Relaxed surfaces of Bi6PbO12 (P-1)

Miller indices refer to the conventional cell with roughly a = 6.9 Å, b = 8.6 Å, c = 10.4 Å, alpha = 90.2°, beta = 90.7°, gamma = 104.4°. A slab's termination, or an adsorbate's site, needn't be the most stable one. Unless it was free, the lattice is the bulk crystal's, which may come from another functional.

A (001) slab (12 Bi, 24 O and 2 Pb atoms), relaxed in r2SCAN:
38
Lattice="6.8173 0 0 -2.0391 8.2708 0 0 0 24.1151" pbc="T T F"
Bi 2.787 7.248 7.375
O 1.533 4.981 7.751
O 5.652 0.788 8.044
Bi -0.41 5.702 8.094
O 0.951 7.666 8.226
O 5.678 3.711 8.55
Bi 2.982 3.742 8.69
O 3.811 6.097 8.807
O 1.523 2.097 9.143
Bi 6.253 2.031 9.56
Bi 2.513 0.328 10.245
O -0.363 6.074 10.204
O 4.282 1.942 10.499
O 0.115 0.441 10.768
O 2.708 4.329 10.761
Bi 4.094 6.488 11.043
O -0.187 3.213 11.375
O 1.959 6.881 11.616
Pb 0.777 5.064 11.759
Pb 3.707 3.023 12.356
O 2.525 1.206 12.499
O 4.672 4.874 12.74
Bi 0.39 1.599 13.072
O 4.369 7.646 13.347
O 1.776 3.758 13.355
O 0.202 6.145 13.616
O 4.847 2.013 13.911
Bi 1.972 7.759 13.87
Bi 5.048 6.056 14.555
O 2.962 5.99 14.972
O 0.673 1.99 15.308
Bi 1.503 4.345 15.425
O 5.624 4.376 15.565
O 3.533 0.421 15.889
Bi 4.894 2.385 16.021
O -1.168 7.299 16.071
O 2.951 3.106 16.364
Bi 1.697 0.839 16.74

A (120) slab (48 Bi, 96 O and 8 Pb atoms), relaxed in r2SCAN:
152
Lattice="10.5142 0 0 -0.2935 17.7196 0 0 0 26.6096" pbc="T T F"
O 7.703 0.246 7.39
O 5.692 2.756 7.509
O 8.839 3.253 7.539
O 3.502 11.876 7.491
O 0.351 11.054 7.567
O 2.926 8.816 7.687
O 5.753 6.029 7.916
O 6.297 9.284 7.862
O 1.514 0.848 8.186
Bi 8.447 9.567 8.189
O 0.755 15.211 8.174
O 3.889 16.478 8.179
Bi 3.605 0.879 8.275
O 9.294 7.607 8.32
Bi 10.18 16.992 8.293
Bi 7.433 2.021 8.388
Pb 4.812 7.942 8.392
Bi 2.164 10.668 8.445
Bi 2.884 14.658 8.351
Bi 8.267 5.741 8.506
Bi 0.273 3.005 8.647
Bi 10.048 12.984 8.558
Bi 6.462 16.366 8.588
Bi 5.343 11.859 8.727
Pb 4.892 4.326 8.803
Bi 1.297 7.234 8.796
O 3.279 3.044 9.172
O 3.374 6.552 9.183
O 8.426 11.685 9.243
O 10.17 5.065 9.289
O 8.442 15.85 9.289
O 4.716 13.757 9.448
O 6.394 0.525 9.64
O 1.422 12.437 9.588
O 9.32 1.727 9.655
O 1.151 9.253 9.694
O 6.82 3.554 9.802
O 3.932 10.627 9.808
O 3.403 0.527 10.449
O 8.2 9.33 10.365
O 5.392 8.042 10.482
O 2.672 15.058 10.532
O 0.123 16.992 10.457
O 7.845 6.162 10.587
O 9.775 13.641 10.723
O 0.857 3.298 10.906
O 4.586 4.744 10.941
O 1.255 6.722 10.9
O 6.023 11.911 10.952
O 6.173 15.686 10.957
Bi 8.079 11.349 11.383
Bi 9.049 15.613 11.411
Bi 3.002 2.553 11.5
Bi 3.871 6.705 11.544
Bi 10.371 5.182 11.553
Bi 7.219 7.892 11.636
Pb 4.707 14.343 11.577
Bi 1.982 16.756 11.639
Bi 1.179 13.058 11.702
Bi 6.008 0.073 11.808
Bi 9.772 1.521 11.821
Bi 6.588 4.118 11.922
Bi 0.748 9.101 11.902
Pb 4.53 10.592 11.936
O 0.189 11.153 12.036
O 8.119 0.161 12.157
O 2.913 9.192 12.155
O 8.698 3.299 12.268
O 3.638 12.635 12.26
O 5.34 2.286 12.418
O 6.464 9.709 12.525
O 2.015 0.797 12.681
O 5.92 6.718 12.735
O 0.635 15.577 12.667
O 3.716 16.097 12.792
O 8.802 7.868 12.937
O 0.774 4.909 13.673
O 5.567 14.399 13.818
O 3.657 6.058 13.875
O 7.561 11.979 13.929
O 8.648 14.919 13.943
O 3.112 3.067 14.084
O 4.236 10.491 14.192
O 5.938 0.142 14.349
O 0.879 9.477 14.341
O 6.663 3.585 14.454
O 1.458 12.616 14.453
O 9.387 1.623 14.573
Pb 5.046 2.184 14.674
Bi 8.829 3.676 14.707
Bi 2.988 8.658 14.688
Bi 10.318 11.256 14.789
Bi 3.568 12.704 14.802
Bi 8.104 17.438 14.907
Bi 2.357 4.885 14.974
Bi 7.301 13.741 14.97
Pb 4.576 16.153 15.033
Bi 5.705 6.072 15.066
Bi 9.719 7.594 15.056
Bi 6.574 10.223 15.109
Bi 1.497 1.428 15.227
Bi 0.234 14.883 15.198
O 3.554 0.865 15.658
O 8.321 6.054 15.709
O 4.99 8.033 15.669
O 8.719 9.479 15.704
O 3.109 14.81 15.653
O 10.022 16.855 15.887
O 1.731 6.614 16.023
O 4.185 4.735 16.128
O 6.611 15.438 16.078
O 1.376 3.446 16.245
O 6.173 12.249 16.16
O 9.16 13.505 16.153
O 5.645 2.15 16.801
O 2.757 9.223 16.808
O 8.425 3.524 16.915
O 8.154 0.34 17.021
O 0.256 11.05 16.955
O 3.183 12.252 16.97
O 4.567 16.739 17.162
O 9.921 7.712 17.32
O 0.84 14.646 17.32
O 1.15 1.091 17.366
O 6.203 6.225 17.427
O 6.297 9.733 17.438
Bi 8.279 5.543 17.813
Pb 4.684 8.45 17.807
Bi 4.234 0.917 17.883
Bi 9.303 9.771 17.963
Bi 2.821 14.13 18.022
Bi 1.31 7.036 18.104
Bi 9.749 17.513 18.051
Bi 7.413 2.108 18.165
Pb 4.764 4.834 18.217
Bi 2.143 10.756 18.221
O 0.282 5.17 18.29
Bi 5.972 11.897 18.335
Bi 9.617 13.504 18.317
Bi 6.399 15.838 18.258
Bi 1.129 3.21 18.421
O 8.062 11.929 18.424
O 5.394 14.018 18.431
O 8.528 15.285 18.436
O 3.28 3.493 18.748
O 3.823 6.747 18.694
O 6.65 3.96 18.922
O 9.226 1.723 19.043
O 6.074 0.901 19.119
O 0.737 9.524 19.071
O 3.884 10.021 19.1
O 1.873 12.531 19.22

A (1-11) slab (36 Bi, 72 O and 6 Pb atoms), relaxed in r2SCAN:
114
Lattice="9.5518 0 0 -3.7166 12.1334 0 0 0 29.4978" pbc="T T F"
Bi 1.558 5.631 7.451
Bi 4.304 12.123 7.542
O 4.219 5.519 7.744
O 1.149 0.009 7.941
O 5.993 0.145 7.982
O -0.463 5.63 7.96
Bi 4.563 7.599 8.121
Bi 1.346 2.085 8.319
O 2.067 7.414 8.327
O 8.548 1.788 8.539
O 6.629 7.342 8.453
O 3.66 1.991 8.813
Bi -2.072 10.307 8.815
O 4.674 10.631 8.91
O 2.085 4.362 9.047
Pb 4.613 3.918 9.066
O 6.714 4.259 9.245
O -0.045 10.797 9.156
Bi -1.722 6.066 9.529
Bi 4.847 0.275 9.672
O -0.58 7.699 10.206
O 4.231 7.871 10.172
Bi 1.464 8.293 10.249
O 5.917 2.004 10.341
O 0.955 2.122 10.389
Pb 8.035 2.511 10.483
O -0.63 4.535 10.738
O -2.668 10.803 10.771
O 4.148 4.642 10.991
O 2.267 11.173 10.966
Bi 4.476 10.599 11.094
Bi 1.611 4.417 11.255
O 6.745 6.466 11.346
O 1.928 6.584 11.448
O 3.762 0.486 11.492
O 8.489 0.58 11.633
Bi 4.656 6.652 11.885
Bi 1.54 0.602 12.045
Bi -1.702 8.904 12.423
Bi 4.909 2.778 12.507
O 7.446 2.894 12.591
O 0.781 8.967 12.69
O 5.703 8.97 12.977
O 2.666 2.563 13.067
Bi 1.163 11.182 13.068
Bi 7.835 5.02 13.294
O -1.346 10.889 13.528
O 0.471 4.421 13.577
O 5.454 4.623 13.604
O 3.629 11.018 13.662
Pb 7.833 1.038 13.841
O 5.663 1.203 13.924
Bi 1.308 7.237 13.855
O 0.344 1.43 14.042
O -1.328 7.493 14.018
O 3.327 7.916 14.1
Bi 4.656 9.391 14.73
Bi 1.552 3.072 14.768
O 2.88 4.547 15.398
O 7.536 4.97 15.48
O 5.863 11.033 15.456
Bi 4.899 5.226 15.643
O 0.544 11.26 15.574
Pb -1.625 11.425 15.656
O 2.579 1.445 15.836
O 0.754 7.84 15.894
O 5.737 8.042 15.921
O 7.553 1.574 15.97
Bi -1.627 7.443 16.204
Bi 5.045 1.281 16.43
O 3.541 9.9 16.431
O 0.505 3.493 16.521
O 5.426 3.496 16.808
O -1.239 9.569 16.907
Bi 1.299 9.685 16.991
Bi 7.91 3.559 17.075
Bi 4.668 11.861 17.453
Bi 1.552 5.811 17.613
O -2.281 11.883 17.865
O 2.446 11.977 18.005
O 4.28 5.88 18.05
O -0.537 5.997 18.152
Bi 4.597 8.046 18.243
Bi 1.732 1.864 18.404
O 3.941 1.29 18.532
O 2.06 7.821 18.507
O 8.876 1.66 18.727
O 6.837 7.928 18.76
Pb -1.827 9.952 19.015
O 5.252 10.341 19.109
Bi 4.743 4.17 19.249
O 0.291 10.46 19.157
O 1.976 4.592 19.326
O 6.787 4.764 19.291
Bi 5.078 0.055 19.826
Bi -1.622 6.398 19.969
O 6.252 1.666 20.342
O -0.506 8.204 20.253
Pb 1.594 8.545 20.432
O 4.122 8.101 20.45
O 1.534 1.832 20.588
Bi 8.28 2.156 20.682
O 2.548 10.472 20.684
O -0.421 5.121 21.045
O -2.341 10.676 20.959
O 4.141 5.049 21.171
Bi 4.862 10.378 21.179
Bi 1.644 4.864 21.377
O 3.931 0.184 21.516
O 6.67 6.833 21.538
O 8.775 0.321 21.557
O 1.988 6.944 21.753
Bi 1.903 0.34 21.956
Bi 4.649 6.832 22.047
